Relaxed structures: Fm-3m YSe(100) on Im-3m Mo(100)

5 cells of YSe(100) on 8 of Mo(100), with [031] along [01-1]; the film is strained by −1.9% and −1.9% in the plane and +0.6% along its normal. The learned potential PET-MAD placed the film on the substrate, for up to three pairs of terminations. DFT then relaxed up to 6 Å on each side of the interface, with the rest of the substrate held and the rest of the film rigid, and the same atoms of each slab alone.

The interface (64 Mo, 25 Se and 25 Y atoms), relaxed in r2SCAN+rVV10:
114
Lattice="6.2976 6.2976 0 -6.2976 6.2976 0 0 0 38.4" pbc="T T F"
Mo -1.565 1.579 6.723
Mo -4.713 4.728 6.723
Mo -1.565 4.728 6.723
Mo 1.584 4.728 6.723
Mo -4.713 7.877 6.723
Mo -1.565 7.877 6.723
Mo 1.584 7.877 6.723
Mo -1.565 11.026 6.723
Mo -3.146 3.149 8.076
Mo 0.003 3.149 8.076
Mo -6.295 6.298 8.076
Mo -3.146 6.298 8.076
Mo 0.003 6.298 8.076
Mo 3.152 6.298 8.076
Mo -3.146 9.447 8.076
Mo 0.003 9.447 8.076
Mo -1.572 1.576 9.736
Mo 1.577 1.576 9.736
Mo -4.721 4.724 9.736
Mo -1.572 4.724 9.736
Mo 1.577 4.724 9.736
Mo 4.725 4.724 9.736
Mo -1.572 7.873 9.736
Mo 1.577 7.873 9.736
Mo 0 0 11.269
Mo -3.149 3.149 11.269
Mo 0 3.149 11.269
Mo 3.149 3.149 11.269
Mo -3.149 6.298 11.269
Mo 0 6.298 11.269
Mo 3.149 6.298 11.269
Mo 0 9.446 11.269
Mo 1.571 1.573 12.882
Mo -4.72 4.722 12.908
Mo -1.575 4.72 12.909
Mo 1.574 4.726 12.881
Mo -1.573 7.869 12.882
Mo 1.575 7.874 12.907
Mo 4.721 7.873 12.908
Mo -1.571 11.021 12.881
Mo 3.148 3.148 14.332
Mo 0.001 0 14.408
Mo -3.148 3.15 14.418
Mo -0.017 3.145 14.391
Mo -3.145 6.28 14.391
Mo 0 6.298 14.408
Mo 3.146 6.315 14.39
Mo 0.019 9.45 14.389
Mo 1.564 4.723 15.98
Mo 4.724 4.735 15.979
Mo -4.724 7.859 15.982
Mo -1.56 7.87 15.982
Mo -4.692 4.741 16.1
Mo -1.555 4.692 16.105
Mo 1.558 7.901 16.097
Mo 4.694 7.854 16.102
Mo -3.145 9.441 17.258
Mo 0.096 3.012 17.455
Mo -3.149 3.15 17.523
Mo 3.01 6.201 17.452
Mo 0.018 6.306 17.532
Mo 6.291 6.29 17.532
Mo -3.011 6.388 17.454
Mo -0.092 9.586 17.451
Se 0.612 1.884 19.791
Se 1.835 5.697 19.774
Se -1.888 6.949 19.787
Se -0.64 10.758 19.769
Y -0.741 4.423 19.917
Y -4.416 5.604 19.939
Y 4.388 7.032 19.926
Y 0.686 8.215 19.947
Y 3.128 3.18 19.965
Se 3.125 9.461 20.106
Y 0.61 1.912 22.693
Y 1.872 5.689 22.69
Y -1.912 6.951 22.69
Y -0.652 10.724 22.686
Y -3.168 3.168 22.842
Se 3.128 3.17 22.817
Se -0.643 4.436 22.826
Se -4.434 5.694 22.834
Se 4.394 6.941 22.829
Se 0.603 8.202 22.837
Se 0.61 1.911 25.702
Se -3.169 3.171 25.702
Y 3.129 3.171 25.702
Y -0.65 4.43 25.702
Y -4.428 5.69 25.702
Se 1.869 5.69 25.702
Se -1.909 6.949 25.702
Y 4.388 6.949 25.702
Y 0.61 8.209 25.702
Se -0.65 10.728 25.702
Se 3.126 3.167 28.496
Se -0.653 4.427 28.496
Se -4.431 5.686 28.496
Se 4.385 6.946 28.496
Se 0.607 8.205 28.496
Y 0.607 1.907 28.675
Y 1.867 5.685 28.675
Y -1.912 6.945 28.675
Y 3.126 9.464 28.675
Y -0.652 10.723 28.675
Y 3.126 3.169 31.23
Y -0.652 4.429 31.23
Y -4.431 5.689 31.23
Y 4.386 6.948 31.23
Y 0.607 8.207 31.23
Se 0.608 1.91 31.67
Se 1.867 5.688 31.67
Se -1.911 6.948 31.67
Se 3.127 9.467 31.67
Se -0.652 10.726 31.67

The strained slab of Fm-3m YSe(100) alone (25 Se and 25 Y atoms), relaxed in r2SCAN+rVV10:
50
Lattice="6.2976 6.2976 0 -6.2976 6.2976 0 0 0 25.6" pbc="T T F"
Se 0.616 1.916 6.715
Se -3.162 3.176 6.715
Se 1.876 5.695 6.715
Se -1.903 6.954 6.715
Se -0.643 10.733 6.715
Y 3.135 3.176 7.256
Y -0.643 4.435 7.256
Y -4.422 5.695 7.256
Y 4.395 6.954 7.256
Y 0.616 8.214 7.256
Y 0.617 1.916 9.71
Y -3.162 3.175 9.71
Y 1.876 5.694 9.71
Y -1.902 6.954 9.71
Y -0.643 10.733 9.71
Se 3.136 3.175 10.008
Se -0.643 4.435 10.008
Se -4.421 5.695 10.008
Se 4.396 6.954 10.008
Se 0.617 8.214 10.008
Se 0.618 1.917 12.807
Se -3.16 3.176 12.807
Y 3.137 3.176 12.807
Y -0.641 4.436 12.807
Y -4.42 5.696 12.807
Se 1.878 5.696 12.807
Se -1.901 6.955 12.807
Y 4.397 6.955 12.807
Y 0.618 8.215 12.807
Se -0.641 10.734 12.807
Se 3.134 3.173 15.6
Se -0.644 4.433 15.6
Se -4.423 5.692 15.6
Se 4.394 6.952 15.6
Se 0.615 8.211 15.6
Y 0.616 1.913 15.78
Y -3.163 3.172 15.78
Y 1.875 5.691 15.78
Y -1.903 6.951 15.78
Y -0.644 10.729 15.78
Y 3.135 3.175 18.334
Y -0.644 4.435 18.334
Y -4.423 5.694 18.334
Y 4.394 6.954 18.334
Y 0.616 8.213 18.334
Se 0.616 1.915 18.775
Se -3.162 3.175 18.775
Se 1.876 5.694 18.775
Se -1.903 6.954 18.775
Se -0.643 10.732 18.775
